Relaxed structures: In0.25Ga0.75N/Al0.125Ga0.875N on GaN(0001)

Each layer is strained to the substrate's lattice, and an alloy is one quasirandom cell.

A superlattice of the two layers (Al4Ga38In6N48), relaxed in r2SCAN:
96
Lattice="6.364 0 0 -3.182 5.5114 0 0 0 31.6737" pbc="T T T"
N 1.697 0.888 0.621
N 4.686 0.887 0.634
N 0.01 3.796 0.582
N 3.19 3.678 0.698
Ga -1.576 4.618 1.309
Ga 1.593 4.614 1.32
Ga 3.187 1.837 1.362
In 0.014 1.856 1.364
N -1.653 4.662 3.257
N 1.674 4.654 3.28
N 3.183 1.836 3.361
N 0.021 1.762 3.455
Ga 4.789 0.921 4.027
Ga 3.204 3.702 3.958
Ga 1.593 0.902 4.06
In -0.002 3.718 4.133
N 3.293 3.739 5.904
N 1.512 0.858 6.042
N 4.87 0.965 5.962
N -0.078 3.628 6.246
Ga -0.001 1.807 6.79
In 3.192 1.856 6.785
Ga -1.616 4.596 6.796
In 1.65 4.605 6.854
N -0.014 1.819 8.806
N -1.626 4.587 8.787
N 3.175 1.848 8.917
N 1.599 4.587 8.971
Ga 1.584 0.902 9.481
Ga 4.758 0.923 9.532
Ga -0.03 3.674 9.474
Ga 3.19 3.671 9.569
N 1.674 0.864 11.42
N -0.022 3.776 11.433
N 4.671 0.879 11.456
N 3.179 3.663 11.523
Ga -1.603 4.606 12.147
Ga 1.579 4.603 12.126
In -0.001 1.831 12.194
Ga 3.167 1.82 12.169
N 1.667 4.648 14.085
N -1.689 4.651 14.097
N 3.169 1.824 14.17
N -0.008 1.734 14.287
Ga 3.17 3.68 14.799
Ga 1.588 0.9 14.881
Ga 4.757 0.899 14.868
In -0.009 3.708 14.908
N 1.553 0.917 16.849
N 4.797 0.917 16.843
N 3.175 3.668 16.784
N -0.007 3.625 17.014
Al -0.008 1.809 17.5
Ga 3.176 1.829 17.461
Ga -1.616 4.583 17.519
Ga 1.602 4.584 17.517
N 3.178 1.829 19.414
N -0.005 1.851 19.398
N -1.573 4.563 19.463
N 1.564 4.563 19.462
Al -0.004 3.652 20.037
Ga 1.583 0.911 20.062
Ga 4.773 0.911 20.063
Ga 3.178 3.66 20.086
N -0.001 3.663 21.939
N 1.59 0.914 22.008
N 4.771 0.914 22.009
N 3.181 3.665 22.027
Ga -0.001 1.839 22.638
Ga -1.58 4.583 22.638
Ga 1.578 4.583 22.639
Ga 3.181 1.827 22.659
N 0.002 1.84 24.584
N 3.183 1.831 24.607
N -1.582 4.593 24.591
N 1.585 4.593 24.591
Ga 1.586 0.919 25.243
Ga 4.782 0.919 25.243
Ga 0.002 3.67 25.246
Ga 3.184 3.678 25.224
N 1.554 0.943 27.201
N 4.818 0.943 27.2
N 0.004 3.636 27.197
N 3.186 3.685 27.166
Al 0.004 1.847 27.832
Ga 3.187 1.847 27.798
Ga -1.587 4.595 27.819
Ga 1.596 4.596 27.819
N 0.005 1.891 29.739
N 3.19 1.858 29.734
N -1.557 4.579 29.766
N 1.57 4.58 29.767
Ga 1.61 0.928 30.368
Ga 4.767 0.927 30.376
Al 0.007 3.697 30.374
Ga 3.188 3.682 30.407

A superlattice of the two layers (Al3Ga38In7N48), relaxed in r2SCAN:
96
Lattice="6.364 0 0 -3.182 5.5114 0 0 0 31.6737" pbc="T T T"
N 0.019 1.753 0.611
N 1.675 4.646 0.634
N -1.655 4.659 0.606
N 3.182 1.839 0.703
Ga 1.576 0.914 1.34
Ga 4.805 0.93 1.305
Ga 3.206 3.702 1.295
In -0.004 3.676 1.412
N 4.894 0.99 3.234
N 3.3 3.749 3.22
N 1.507 0.877 3.317
N -0.071 3.637 3.523
Ga 0.009 1.824 4.089
In 3.2 1.856 4.058
Ga -1.605 4.613 4.075
In 1.651 4.627 4.125
N -0.002 1.832 6.087
N -1.611 4.603 6.057
N 3.189 1.86 6.186
N 1.611 4.603 6.238
Ga 1.599 0.915 6.749
Ga -0.017 3.69 6.741
Ga 4.768 0.934 6.806
Ga 3.202 3.685 6.831
N 1.689 0.876 8.678
N 4.684 0.89 8.727
N -0.007 3.791 8.689
N 3.191 3.675 8.783
In 0.017 1.848 9.442
Ga 3.176 1.831 9.434
Ga -1.587 4.618 9.397
Ga 1.59 4.611 9.39
N 1.672 4.648 11.345
N -1.663 4.661 11.333
N 3.174 1.831 11.428
N 0.017 1.754 11.527
Ga 3.198 3.696 12.029
Ga 1.589 0.898 12.133
Ga 4.781 0.914 12.086
In -0.007 3.714 12.186
N 4.864 0.956 14.016
N 3.289 3.731 13.973
N 1.507 0.847 14.103
N -0.081 3.622 14.29
Ga -0.006 1.802 14.836
In 3.187 1.843 14.841
Ga -1.614 4.586 14.857
In 1.641 4.598 14.909
N -0.016 1.847 16.835
N -1.585 4.558 16.846
N 3.172 1.826 16.967
N 1.552 4.559 17.023
Ga 1.562 0.894 17.517
Al -0.03 3.646 17.498
Ga 4.775 0.913 17.564
Ga 3.185 3.665 17.576
N -0.026 3.651 19.4
N 1.572 0.9 19.466
N 4.765 0.909 19.497
N 3.177 3.662 19.508
Ga -0.01 1.832 20.111
Ga 3.165 1.818 20.118
Ga -1.591 4.577 20.115
Ga 1.563 4.572 20.098
N -0.006 1.829 22.048
N 1.575 4.58 22.048
N 3.172 1.821 22.063
N -1.591 4.583 22.057
Ga 1.579 0.908 22.702
Ga 4.77 0.906 22.693
Ga -0.007 3.66 22.702
Ga 3.173 3.666 22.682
N 1.548 0.931 24.649
N 4.809 0.93 24.643
N -0.003 3.627 24.642
N 3.178 3.673 24.622
Ga 3.18 1.831 25.246
Al -0.004 1.835 25.26
Ga -1.591 4.585 25.264
Ga 1.584 4.586 25.264
N 3.185 1.838 27.176
N -0.001 1.879 27.15
N -1.555 4.571 27.208
N 1.557 4.572 27.208
Ga 1.589 0.925 27.798
Ga 4.777 0.923 27.807
Al 0.002 3.667 27.809
Ga 3.182 3.671 27.818
N 1.603 0.93 29.732
N 4.772 0.928 29.747
N 0.007 3.676 29.703
N 3.186 3.67 29.754
Ga 0.01 1.837 30.366
Ga 3.183 1.837 30.408
Ga -1.586 4.606 30.356
Ga 1.597 4.6 30.374
